Relaxed structures from a DFT study of these cases:
- F in place of one W atom 1.5 Å below the W(100) surface
- F in place of one W atom 3.1 Å below the W(100) surface
- F in place of one W atom 4.6 Å below the W(100) surface

They can include metastable forms, forms that only their symmetry keeps from distorting, and reference structures, such as a clean host or a free molecule. Many lattices were held, and may come from another functional. Learned potentials proposed many of the starting structures, and made any amorphous part.

A slab (1 F and 55 W atoms), relaxed in rev-vdW-DF2 with the first 16 atoms held:
56
Lattice="8.9724 0 0 0 8.9724 0 0 0 23" pbc="T T F"
W 2.243 0 5.5
W 6.729 0 5.5
W 0 2.243 5.5
W 4.486 2.243 5.5
W 2.243 4.486 5.5
W 6.729 4.486 5.5
W 0 6.729 5.5
W 4.486 6.729 5.5
W 0 0 7.086
W 4.486 0 7.086
W 2.243 2.243 7.086
W 6.729 2.243 7.086
W 0 4.486 7.086
W 4.486 4.486 7.086
W 2.243 6.729 7.086
W 6.729 6.729 7.086
W 2.243 0.001 8.66
W 0 2.244 8.669
W 4.489 2.246 8.667
W 2.241 4.486 8.656
W 6.728 4.486 8.653
W 0.001 6.729 8.659
W 4.487 6.73 8.668
W 6.729 8.97 8.655
W 4.488 0.004 10.237
W 8.97 0 10.244
W 2.246 2.245 10.236
W 6.725 2.244 10.25
W 4.487 4.482 10.249
W 2.244 6.727 10.243
W 8.968 4.482 10.257
W 6.726 6.725 10.256
W 2.247 0.004 11.809
W 6.716 0.003 11.789
W 4.504 2.261 11.84
W 8.971 2.255 11.833
W 2.246 4.473 11.79
W 6.713 4.472 11.814
W 4.501 6.729 11.83
W 8.965 6.721 11.81
W 4.499 0.037 13.396
W 8.939 0.008 13.393
W 2.282 2.254 13.392
W 2.259 6.7 13.389
W 6.725 2.241 13.456
W 4.484 4.485 13.454
W 8.932 4.478 13.453
W 6.721 6.695 13.457
W 2.121 4.47 14.831
W 6.713 8.874 14.827
W 0.273 2.177 14.876
W 6.674 4.437 14.914
W 0.185 6.881 14.858
W 4.425 6.987 14.871
W 2.105 8.851 14.874
F 6.62 4.375 16.827

A slab (1 F and 55 W atoms), relaxed in rev-vdW-DF2 with the first 16 atoms held:
56
Lattice="8.9724 0 0 0 8.9724 0 0 0 23" pbc="T T F"
W 2.243 0 5.5
W 6.729 0 5.5
W 0 2.243 5.5
W 4.486 2.243 5.5
W 2.243 4.486 5.5
W 6.729 4.486 5.5
W 0 6.729 5.5
W 4.486 6.729 5.5
W 0 0 7.086
W 4.486 0 7.086
W 2.243 2.243 7.086
W 6.729 2.243 7.086
W 0 4.486 7.086
W 4.486 4.486 7.086
W 2.243 6.729 7.086
W 6.729 6.729 7.086
W 6.73 0.002 8.66
W 0 2.244 8.671
W 4.484 2.245 8.668
W 2.244 4.486 8.654
W 6.732 4.486 8.658
W 4.485 6.73 8.664
W 8.971 6.729 8.659
W 2.243 8.971 8.654
W 0.001 0.001 10.246
W 4.485 0.007 10.241
W 6.726 2.244 10.237
W 4.486 4.481 10.247
W 6.727 6.728 10.244
W 2.248 2.244 10.252
W 0.004 4.482 10.255
W 2.244 6.727 10.253
W 2.26 0.004 11.788
W 6.725 0.007 11.81
W 0.001 2.248 11.838
W 4.47 2.256 11.843
W 2.264 4.479 11.811
W 6.727 4.475 11.798
W 0.005 6.722 11.81
W 4.463 6.732 11.818
W 4.469 0.018 13.422
W 6.684 2.246 13.389
W 0.053 4.482 13.44
W 6.694 6.715 13.387
W 0.044 8.966 13.401
W 2.253 2.246 13.457
W 4.485 4.493 13.45
W 2.245 6.715 13.459
W 6.911 4.473 14.846
W 4.507 6.877 14.836
W 2.26 8.946 14.816
W 8.683 2.184 14.883
W 2.306 4.457 14.915
W 8.72 6.793 14.862
W 6.922 8.912 14.871
F 2.364 4.371 16.826

A slab (1 F and 55 W atoms), relaxed in rev-vdW-DF2 with the first 16 atoms held:
56
Lattice="8.9724 0 0 0 8.9724 0 0 0 23" pbc="T T F"
W 2.243 0 5.5
W 6.729 0 5.5
W 0 2.243 5.5
W 4.486 2.243 5.5
W 2.243 4.486 5.5
W 6.729 4.486 5.5
W 0 6.729 5.5
W 4.486 6.729 5.5
W 0 0 7.086
W 4.486 0 7.086
W 2.243 2.243 7.086
W 6.729 2.243 7.086
W 0 4.486 7.086
W 4.486 4.486 7.086
W 2.243 6.729 7.086
W 6.729 6.729 7.086
W 6.729 0 8.667
W 4.487 2.243 8.664
W 8.971 2.243 8.665
W 2.243 4.489 8.67
W 6.729 4.486 8.667
W -0.001 6.729 8.663
W 4.487 6.729 8.663
W 2.243 8.97 8.675
W 2.243 2.246 10.137
W 0.008 0.002 10.262
W 4.478 0.002 10.261
W 6.728 2.241 10.262
W 0.007 4.482 10.26
W 4.479 4.482 10.259
W 2.243 6.727 10.279
W 6.729 6.728 10.261
W 6.729 4.502 11.82
W 4.488 6.727 11.814
W 8.97 6.727 11.814
W 6.729 8.952 11.821
W 4.543 2.242 11.86
W 8.916 2.242 11.862
W 2.243 4.547 11.875
W 2.243 8.912 11.893
F 2.233 2.178 12.291
W 6.729 2.241 13.434
W 4.506 4.516 13.443
W 8.951 4.517 13.445
W 4.511 8.928 13.449
W 2.243 6.722 13.507
W 6.729 6.724 13.477
W 8.946 8.927 13.451
W 2.242 0.629 14.744
W 2.242 3.811 14.713
W 0.162 2.225 14.822
W 4.322 2.225 14.82
W 6.726 0.081 14.855
W 6.726 4.407 14.851
W 0.005 6.719 14.856
W 4.483 6.719 14.855

A slab (1 F and 55 W atoms), relaxed in rev-vdW-DF2 with the first 16 atoms held:
56
Lattice="8.9724 0 0 0 8.9724 0 0 0 23" pbc="T T F"
W 2.243 0 5.5
W 6.729 0 5.5
W 0 2.243 5.5
W 4.486 2.243 5.5
W 2.243 4.486 5.5
W 6.729 4.486 5.5
W 0 6.729 5.5
W 4.486 6.729 5.5
W 0 0 7.086
W 4.486 0 7.086
W 2.243 2.243 7.086
W 6.729 2.243 7.086
W 0 4.486 7.086
W 4.486 4.486 7.086
W 2.243 6.729 7.086
W 6.729 6.729 7.086
W 6.732 0.003 8.66
W 4.476 2.243 8.664
W 0.015 2.261 8.666
W 2.259 4.503 8.652
W 6.723 4.484 8.681
W 4.478 6.721 8.666
W 8.971 6.721 8.662
W 2.242 8.965 8.677
W 0.001 0.008 10.248
W 2.288 2.247 10.22
W 8.971 4.529 10.226
W 4.49 8.964 10.249
W 6.732 2.24 10.251
W 4.466 4.474 10.262
W 2.231 6.708 10.256
W 6.722 6.731 10.252
W 2.27 0.014 11.819
W 8.908 2.195 11.818
W 4.496 2.25 11.827
F 1.561 3.741 11.798
W 6.761 4.493 11.826
W 4.453 6.695 11.81
W 8.962 6.758 11.82
W 6.736 8.964 11.815
W 6.706 2.248 13.433
W 4.53 4.466 13.419
W 2.21 6.687 13.394
W 6.686 6.727 13.425
W 0.052 8.971 13.417
W 4.525 8.959 13.413
W 2.251 2.283 13.483
W 0.068 4.537 13.486
W 6.981 0.018 14.897
W 4.268 2.179 14.889
W 8.756 2.194 14.891
W 2.545 4.525 14.94
W 7.012 4.492 14.89
W 4.246 6.726 14.853
W 8.734 6.747 14.894
W 2.459 8.957 14.865

A slab (1 F and 55 W atoms), relaxed in rev-vdW-DF2 with the first 16 atoms held:
56
Lattice="8.9724 0 0 0 8.9724 0 0 0 23" pbc="T T F"
W 2.243 0 5.5
W 6.729 0 5.5
W 0 2.243 5.5
W 4.486 2.243 5.5
W 2.243 4.486 5.5
W 6.729 4.486 5.5
W 0 6.729 5.5
W 4.486 6.729 5.5
W 0 0 7.086
W 4.486 0 7.086
W 2.243 2.243 7.086
W 6.729 2.243 7.086
W 0 4.486 7.086
W 4.486 4.486 7.086
W 2.243 6.729 7.086
W 6.729 6.729 7.086
W 2.225 4.504 8.644
W 6.728 0.002 8.661
W 0.008 2.242 8.663
W 4.466 2.262 8.662
W 6.739 4.482 8.676
W 0.007 6.723 8.666
W 4.486 6.718 8.657
W 2.25 8.964 8.673
W 2.199 2.253 10.238
W 4.478 4.533 10.235
W 6.737 6.728 10.25
W 0.003 8.966 10.25
W 4.492 0.005 10.256
W 6.72 2.242 10.251
W 0.018 4.473 10.254
W 2.254 6.708 10.259
F 2.978 3.796 11.722
W 2.265 0.013 11.808
W 4.516 2.19 11.798
W 8.951 2.225 11.818
W 6.727 4.489 11.823
W 0.026 6.714 11.804
W 4.48 6.749 11.808
W 6.741 8.964 11.819
W 6.692 2.246 13.42
W 0.13 4.47 13.368
W 2.281 6.71 13.439
W 6.709 6.726 13.399
W 0.052 8.943 13.4
W 4.489 0.004 13.476
W 4.498 4.521 13.537
W 2.213 2.211 13.551
W 4.465 2.252 14.836
W 4.523 6.702 14.845
W 2.264 8.948 14.846
W 8.741 2.182 14.899
W 7.078 4.492 14.876
W 2.252 4.552 14.869
W 8.747 6.709 14.889
W 7.015 8.958 14.914

A slab (1 F and 55 W atoms), relaxed in rev-vdW-DF2 with the first 16 atoms held:
56
Lattice="8.9724 0 0 0 8.9724 0 0 0 23" pbc="T T F"
W 2.243 0 5.5
W 6.729 0 5.5
W 0 2.243 5.5
W 4.486 2.243 5.5
W 2.243 4.486 5.5
W 6.729 4.486 5.5
W 0 6.729 5.5
W 4.486 6.729 5.5
W 0 0 7.086
W 4.486 0 7.086
W 2.243 2.243 7.086
W 6.729 2.243 7.086
W 0 4.486 7.086
W 4.486 4.486 7.086
W 2.243 6.729 7.086
W 6.729 6.729 7.086
W 4.485 2.243 8.648
W 6.731 0.001 8.65
W 8.967 2.243 8.651
W 2.245 4.508 8.667
W 6.731 4.485 8.65
W 0.02 6.729 8.668
W 4.464 6.729 8.667
W 2.245 8.95 8.667
W 4.496 0.009 10.219
W 8.964 0.007 10.22
W 2.242 2.243 10.239
W 6.727 2.243 10.242
W 4.496 4.477 10.219
W 8.964 4.48 10.22
W 6.728 6.729 10.24
F 2.247 6.731 11.169
W 2.259 0.025 11.766
W 6.74 0.008 11.807
W 4.479 2.243 11.806
W 8.946 2.243 11.805
W 2.259 4.461 11.766
W 6.74 4.478 11.807
W 4.492 6.729 11.766
W 8.931 6.729 11.776
W 0.044 0 13.397
W 2.207 2.243 13.383
W 6.689 2.243 13.413
W 0.044 4.487 13.397
W 4.511 4.495 13.406
W 6.694 6.729 13.391
W 4.511 8.963 13.407
W 2.197 6.729 13.511
W 2.476 0.019 14.882
W 4.247 2.244 14.869
W 8.747 2.245 14.866
W 2.476 4.465 14.882
W 6.979 4.49 14.867
W 4.29 6.729 14.877
W 8.741 6.73 14.879
W 6.979 8.968 14.866

A slab (1 F and 55 W atoms), relaxed in rev-vdW-DF2 with the first 16 atoms held:
56
Lattice="8.9724 0 0 0 8.9724 0 0 0 23" pbc="T T F"
W 2.243 0 5.5
W 6.729 0 5.5
W 0 2.243 5.5
W 4.486 2.243 5.5
W 2.243 4.486 5.5
W 6.729 4.486 5.5
W 0 6.729 5.5
W 4.486 6.729 5.5
W 0 0 7.086
W 4.486 0 7.086
W 2.243 2.243 7.086
W 6.729 2.243 7.086
W 0 4.486 7.086
W 4.486 4.486 7.086
W 2.243 6.729 7.086
W 6.729 6.729 7.086
W 2.245 0.036 8.694
W 6.732 0.008 8.658
W 4.493 2.243 8.658
W 8.96 2.243 8.657
W 2.244 4.452 8.696
W 6.731 4.478 8.658
W 4.522 6.729 8.699
W 8.931 6.729 8.691
F 2.285 6.719 9.334
W 2.245 2.243 10.243
W 6.73 2.242 10.243
W 6.728 6.729 10.241
W 4.503 0.013 10.26
W 8.967 0.006 10.256
W 4.504 4.471 10.26
W 8.965 4.478 10.257
W 6.745 0.006 11.823
W 4.477 2.242 11.826
W 8.95 2.242 11.815
W 2.267 4.498 11.79
W 6.745 4.479 11.823
W -0.001 6.728 11.789
W 4.447 6.728 11.798
W 2.267 8.959 11.789
W 2.204 2.242 13.392
W 6.695 2.243 13.432
W 0.055 4.488 13.404
W 4.523 4.491 13.414
W 2.208 6.729 13.358
W 6.699 6.729 13.382
W 0.055 8.969 13.404
W 4.523 8.966 13.413
W 4.222 2.242 14.88
W 8.748 2.243 14.877
W 2.485 4.513 14.884
W 6.994 4.512 14.881
W 4.213 6.729 14.89
W 8.729 6.729 14.882
W 2.485 8.944 14.884
W 6.994 8.945 14.88
